Relaxed point defects in InAl2N3 (Cmc21)

Each is one defect in a periodic cell, named by the atoms that it adds and removes. Nearby atoms may have rearranged, and its site needn't be the most stable one. Unless it was free, the lattice is the bulk crystal's, which may come from another functional.

C in place of one N atom (Al24CIn12N35, charge +1, atomic moments summing to 1.3 μB), relaxed in r2SCAN+rVV10:
72
Lattice="9.7442 0 0 0 0 -10.3797 4.8721 8.4036 -5.1899" pbc="T T T"
N 6.707 7.529 -13.682
N 12.82 7.58 -13.681
N 9.756 7.267 -13.413
Al 8.093 6.49 -12.969
Al 11.419 6.511 -12.969
In 4.886 6.596 -12.998
N 3.064 3.631 -11.081
N 6.672 3.632 -11.084
N 7.945 6.431 -11.083
N 11.553 6.437 -11.083
N 4.867 1.121 -10.826
N 9.741 3.944 -10.819
N 4.877 6.736 -10.821
In 9.741 1.821 -10.509
Al 3.205 1.888 -10.384
Al 6.525 1.892 -10.387
In 4.868 4.606 -10.408
Al 8.055 4.692 -10.381
Al 11.426 4.692 -10.38
In 9.745 7.402 -10.401
Al 6.551 7.472 -10.365
Al 12.952 7.478 -10.375
N 3.083 1.97 -8.493
N 6.629 1.985 -8.497
N 7.907 4.789 -8.495
N 11.542 4.77 -8.487
N 6.672 7.574 -8.481
N 12.811 7.572 -8.489
C 9.792 1.67 -8.183
N 4.855 4.484 -8.226
N 9.742 7.266 -8.222
Al 1.785 0.836 -7.759
Al 7.941 0.901 -7.769
In 4.863 0.984 -7.802
Al 3.195 3.715 -7.777
Al 6.52 3.729 -7.781
In 9.706 3.885 -7.81
Al 8.063 6.528 -7.779
Al 11.416 6.524 -7.781
In 4.871 6.602 -7.804
N 1.834 0.814 -5.873
N 7.942 0.835 -5.892
N 3.068 3.626 -5.891
N 6.673 3.634 -5.895
N 7.943 6.427 -5.893
N 11.55 6.434 -5.893
N 4.881 1.127 -5.626
N 9.746 3.926 -5.628
N 4.872 6.736 -5.622
In 9.767 1.792 -5.223
Al 3.215 1.889 -5.175
Al 6.54 1.9 -5.179
In 4.868 4.607 -5.214
Al 8.062 4.685 -5.186
Al 11.431 4.689 -5.193
In 9.743 7.401 -5.215
Al 6.549 7.475 -5.186
Al 12.946 7.484 -5.194
N 3.072 1.97 -3.29
N 6.676 1.968 -3.296
N 7.949 4.755 -3.297
N 11.559 4.775 -3.303
N 9.747 1.67 -3.03
N 4.875 4.473 -3.033
Al 1.679 0.912 -2.599
Al 8.067 0.914 -2.604
In 4.873 0.991 -2.624
Al 3.206 3.715 -2.59
Al 6.545 3.713 -2.592
In 9.753 3.802 -2.642
N 1.805 0.826 -0.695
N 7.933 0.833 -0.699

C in place of one N atom (Al24CIn12N35, charge +3), loosely relaxed in r2SCAN+rVV10:
72
Lattice="9.7442 0 0 0 0 -10.3797 4.8721 8.4036 -5.1899" pbc="T T T"
N 12.786 7.537 -13.667
N 6.695 7.577 -13.668
N 9.742 7.288 -13.4
Al 8.082 6.506 -12.959
Al 11.399 6.516 -12.966
In 4.879 6.61 -12.989
N 3.079 3.664 -11.051
N 6.698 3.658 -11.074
N 7.943 6.465 -11.074
N 11.544 6.479 -11.061
N 9.738 3.963 -10.863
N 4.877 1.163 -10.795
In 9.729 1.849 -10.827
N 4.878 6.758 -10.825
Al 11.393 4.711 -10.584
Al 3.21 1.912 -10.385
Al 6.551 1.92 -10.389
In 4.903 4.641 -10.416
Al 8.077 4.721 -10.366
Al 6.537 7.494 -10.359
In 9.728 7.452 -10.399
Al 12.97 7.509 -10.382
N 9.574 1.383 -8.493
N 3.112 1.993 -8.483
N 6.701 2.005 -8.497
N 8.008 4.83 -8.473
N 6.661 7.607 -8.488
N 12.846 7.596 -8.504
N 4.907 4.511 -8.233
N 9.736 7.336 -8.206
C 10.17 2.278 -8.006
In 4.937 1.001 -7.812
Al 6.621 3.755 -7.774
In 10.048 4.465 -7.819
In 4.892 6.629 -7.775
Al 8.038 6.59 -7.77
Al 1.988 0.788 -7.672
Al 7.856 0.801 -7.738
Al 3.368 3.652 -7.69
Al 11.427 6.804 -7.687
N 7.968 0.866 -5.891
N 3.096 3.676 -5.867
N 6.692 3.664 -5.897
N 7.937 6.482 -5.893
N 11.553 6.481 -5.872
N 1.82 0.863 -5.849
N 4.885 1.164 -5.643
N 9.776 4.025 -5.633
N 4.88 6.771 -5.603
Al 3.232 1.925 -5.154
Al 6.55 1.932 -5.188
In 9.755 1.895 -5.225
In 4.922 4.648 -5.178
Al 8.071 4.734 -5.212
Al 11.455 4.735 -5.157
In 9.719 7.442 -5.191
Al 6.55 7.525 -5.181
Al 12.962 7.518 -5.167
N 3.081 2.011 -3.284
N 6.677 2.001 -3.307
N 7.923 4.8 -3.321
N 11.566 4.79 -3.275
N 9.752 1.715 -3.007
N 4.882 4.497 -3.009
In 9.724 3.876 -2.724
Al 1.707 0.937 -2.621
Al 8.059 0.949 -2.639
In 4.875 1.079 -2.592
Al 3.219 3.745 -2.586
Al 6.555 3.743 -2.585
N 7.91 0.835 -0.738
N 1.825 0.86 -0.712

C in place of one N atom (Al24CIn12N35, atomic moments summing to 0.6 μB), loosely relaxed in r2SCAN+rVV10:
72
Lattice="9.7442 0 0 0 0 -10.3797 4.8721 8.4036 -5.1899" pbc="T T T"
N 6.699 7.545 -13.679
N 12.78 7.539 -13.687
N 9.74 7.254 -13.41
Al 8.075 6.493 -12.969
Al 11.405 6.491 -12.971
In 4.869 6.621 -13.004
N 3.067 3.627 -11.078
N 6.669 3.626 -11.08
N 7.934 6.427 -11.08
N 11.545 6.428 -11.082
N 4.862 1.114 -10.832
N 9.739 3.942 -10.836
N 4.869 6.738 -10.818
In 9.726 1.827 -10.445
Al 3.204 1.882 -10.373
Al 6.521 1.882 -10.379
In 4.867 4.608 -10.405
Al 8.061 4.686 -10.376
Al 11.419 4.686 -10.377
In 9.739 7.394 -10.404
Al 6.545 7.48 -10.367
Al 12.939 7.48 -10.374
N 3.104 1.963 -8.487
N 6.63 1.962 -8.493
N 7.924 4.78 -8.491
N 11.564 4.781 -8.493
N 6.673 7.574 -8.478
N 12.809 7.575 -8.484
C 9.746 1.666 -8.156
N 4.871 4.48 -8.222
N 9.741 7.265 -8.225
Al 1.744 0.882 -7.769
Al 7.993 0.876 -7.798
In 4.869 0.977 -7.796
Al 3.202 3.712 -7.785
Al 6.54 3.711 -7.786
In 9.747 3.817 -7.827
Al 8.065 6.514 -7.782
Al 11.416 6.515 -7.786
In 4.869 6.601 -7.807
N 1.829 0.817 -5.872
N 7.917 0.821 -5.891
N 3.066 3.626 -5.892
N 6.669 3.627 -5.894
N 7.933 6.429 -5.893
N 11.542 6.427 -5.898
N 4.87 1.122 -5.615
N 9.74 3.935 -5.62
N 4.867 6.735 -5.623
In 9.743 1.792 -5.258
Al 3.204 1.887 -5.173
Al 6.536 1.888 -5.18
In 4.867 4.604 -5.214
Al 8.063 4.682 -5.191
Al 11.417 4.682 -5.19
In 9.738 7.393 -5.213
Al 6.543 7.482 -5.183
Al 12.933 7.476 -5.189
N 3.067 1.969 -3.285
N 6.671 1.969 -3.292
N 7.935 4.757 -3.299
N 11.547 4.755 -3.299
N 9.739 1.663 -3.049
N 4.869 4.481 -3.03
Al 1.666 0.916 -2.596
Al 8.068 0.914 -2.6
In 4.87 0.986 -2.626
Al 3.201 3.714 -2.587
Al 6.536 3.715 -2.59
In 9.741 3.787 -2.648
N 1.791 0.834 -0.691
N 7.928 0.828 -0.698

C in place of one N atom (Al24CIn12N35, charge +2, atomic moments summing to 2 μB), loosely relaxed in r2SCAN+rVV10:
72
Lattice="9.7442 0 0 0 0 -10.3797 4.8721 8.4036 -5.1899" pbc="T T T"
N 12.809 7.55 -13.682
N 6.684 7.558 -13.686
N 9.744 7.274 -13.418
Al 8.083 6.498 -12.968
Al 11.401 6.497 -12.965
In 4.876 6.58 -12.994
N 3.068 3.633 -11.084
N 6.68 3.632 -11.084
N 7.941 6.435 -11.084
N 11.544 6.436 -11.083
N 4.873 1.124 -10.808
N 9.747 3.94 -10.808
N 4.873 6.733 -10.825
In 9.746 1.812 -10.559
Al 3.209 1.894 -10.394
Al 6.538 1.894 -10.393
In 4.874 4.602 -10.41
Al 8.058 4.693 -10.383
Al 11.434 4.691 -10.381
In 9.742 7.401 -10.396
Al 6.542 7.469 -10.371
Al 12.949 7.465 -10.369
N 3.085 1.985 -8.498
N 6.664 1.982 -8.496
N 7.927 4.781 -8.491
N 11.564 4.78 -8.49
N 6.671 7.573 -8.488
N 12.819 7.571 -8.488
C 9.731 1.681 -8.209
N 4.875 4.476 -8.229
N 9.744 7.269 -8.217
In 4.871 0.98 -7.806
Al 3.212 3.73 -7.773
Al 6.537 3.729 -7.772
In 9.747 3.945 -7.792
Al 8.063 6.535 -7.78
Al 11.424 6.536 -7.779
In 4.875 6.598 -7.806
Al 1.826 0.848 -7.75
Al 7.916 0.841 -7.744
N 1.811 0.828 -5.883
N 7.93 0.825 -5.877
N 3.071 3.631 -5.893
N 6.677 3.628 -5.892
N 7.942 6.428 -5.892
N 11.546 6.43 -5.893
N 4.871 1.125 -5.638
N 9.745 3.918 -5.628
N 4.873 6.735 -5.625
In 9.744 1.794 -5.199
Al 3.212 1.901 -5.176
Al 6.529 1.9 -5.171
In 4.874 4.608 -5.214
Al 8.056 4.687 -5.186
Al 11.436 4.688 -5.189
In 9.743 7.398 -5.221
Al 6.545 7.477 -5.197
Al 12.946 7.474 -5.194
N 3.072 1.967 -3.294
N 6.673 1.966 -3.291
N 7.943 4.764 -3.299
N 11.55 4.767 -3.302
N 9.745 1.673 -3.014
N 4.873 4.469 -3.036
Al 1.683 0.909 -2.604
Al 8.061 0.909 -2.602
In 4.872 0.993 -2.616
Al 3.205 3.713 -2.592
Al 6.542 3.713 -2.591
In 9.744 3.809 -2.639
N 1.814 0.825 -0.701
N 7.932 0.824 -0.698

C in place of one N atom (Al48CIn24N71, charge -1), relaxed in r2SCAN+rVV10:
144
Lattice="0 -11.2047 5.1899 9.7442 5.6024 5.1899 -9.7442 5.6024 5.1899" pbc="T T T"
N -1.838 -0.846 1.884
N 1.838 -0.846 1.884
N -3.122 1.966 1.888
N 3.122 1.966 1.888
N 0 -3.908 2.158
C 0 1.683 2.216
In 0 -1.751 2.556
Al -1.716 0.912 2.603
Al 1.715 0.912 2.603
N -1.809 -4.766 4.479
N 1.809 -4.767 4.479
N -3.076 -1.98 4.485
N 3.076 -1.979 4.485
N -1.859 0.808 4.507
N 1.859 0.808 4.506
N -6.68 3.633 4.479
N -3.07 3.634 4.485
N 3.069 3.634 4.485
N 6.68 3.633 4.479
N 0 -7.254 4.718
N 0 -1.661 4.748
N -4.888 1.131 4.752
N 4.888 1.131 4.752
N 0 3.963 4.788
In 0 1.795 5.035
In 0 -3.794 5.146
In 0 -9.398 5.248
Al -1.667 -6.515 5.186
Al 1.667 -6.515 5.186
Al -3.203 -3.72 5.19
Al 3.203 -3.72 5.19
In -4.872 -0.996 5.159
In 4.873 -0.995 5.159
Al -1.684 -0.92 5.193
Al 1.683 -0.92 5.193
Al -6.553 1.89 5.189
Al -3.214 1.888 5.194
Al 3.214 1.888 5.194
Al 6.553 1.891 5.189
In -4.875 4.608 5.157
In 4.876 4.608 5.157
Al -8.067 4.704 5.188
Al -1.675 4.695 5.19
Al 1.675 4.695 5.19
Al 8.067 4.704 5.188
N -1.821 -6.415 7.071
N 1.821 -6.415 7.071
N -6.682 -3.626 7.069
N -3.073 -3.625 7.079
N 3.073 -3.625 7.079
N 6.681 -3.626 7.07
N -7.943 -0.826 7.068
N -1.808 -0.838 7.083
N 1.807 -0.839 7.082
N 7.943 -0.825 7.068
N -6.673 1.965 7.079
N -3.074 1.973 7.083
N 3.074 1.973 7.083
N 6.673 1.964 7.079
N -1.813 4.78 7.082
N 1.813 4.779 7.082
N -3.053 7.579 7.074
N 3.052 7.579 7.074
N -4.878 -6.728 7.344
N 4.878 -6.728 7.344
N 0 -3.929 7.335
N -4.873 -1.13 7.342
N 4.873 -1.13 7.342
N 0 1.663 7.286
N -4.865 4.47 7.343
N 4.865 4.469 7.343
N 0 7.279 7.338
In -0.001 -1.804 7.749
In 0 3.78 7.705
Al -3.198 -7.489 7.778
Al 3.197 -7.489 7.778
In 0 -7.413 7.758
Al -1.677 -4.686 7.777
Al 1.677 -4.686 7.777
In -4.878 -4.602 7.75
In 4.877 -4.602 7.75
Al -6.55 -1.881 7.778
Al -3.202 -1.885 7.786
Al 3.202 -1.885 7.786
Al 6.55 -1.881 7.778
Al -8.076 0.92 7.78
Al -1.665 0.918 7.758
Al 1.665 0.918 7.758
Al 8.076 0.92 7.78
In -4.873 0.996 7.757
In 4.872 0.996 7.756
Al -6.535 3.708 7.784
Al -3.197 3.717 7.784
Al 3.197 3.717 7.784
Al 6.535 3.707 7.785
Al -1.667 6.521 7.785
Al 1.667 6.521 7.785
In -4.848 6.599 7.759
In 4.847 6.599 7.759
N -7.93 -4.767 9.657
N -1.806 -4.763 9.669
N 1.806 -4.764 9.669
N 7.929 -4.767 9.657
N -6.678 -1.968 9.668
N -3.069 -1.966 9.675
N 3.069 -1.965 9.674
N 6.678 -1.968 9.668
N -1.802 0.834 9.656
N 1.802 0.834 9.655
N -3.066 3.636 9.673
N 3.066 3.636 9.673
N -1.798 6.44 9.674
N 1.798 6.44 9.674
N -4.866 -4.469 9.929
N 4.865 -4.469 9.929
N 0 -1.669 9.932
N -4.868 1.128 9.939
N 4.868 1.128 9.939
N 0 3.933 9.907
N 0 9.546 9.936
In 0 -3.799 10.345
In 0 1.811 10.332
Al -6.544 -3.718 10.377
Al -3.197 -3.712 10.376
Al 3.196 -3.712 10.375
Al 6.544 -3.718 10.377
In -4.878 -1 10.353
In 4.878 -1 10.353
Al -1.672 -0.909 10.37
Al 1.672 -0.909 10.37
Al -3.194 1.888 10.371
Al 3.194 1.888 10.371
Al -1.667 4.69 10.368
Al 1.666 4.69 10.368
In 0 7.421 10.357
N -1.803 -0.825 12.26
N 1.803 -0.825 12.259
N 0 1.669 12.507
In 0 -1.795 12.942
In 0 3.791 12.946
Al -3.194 -1.882 12.969
Al 3.194 -1.882 12.969
Al -1.669 0.922 12.973
Al 1.669 0.922 12.973
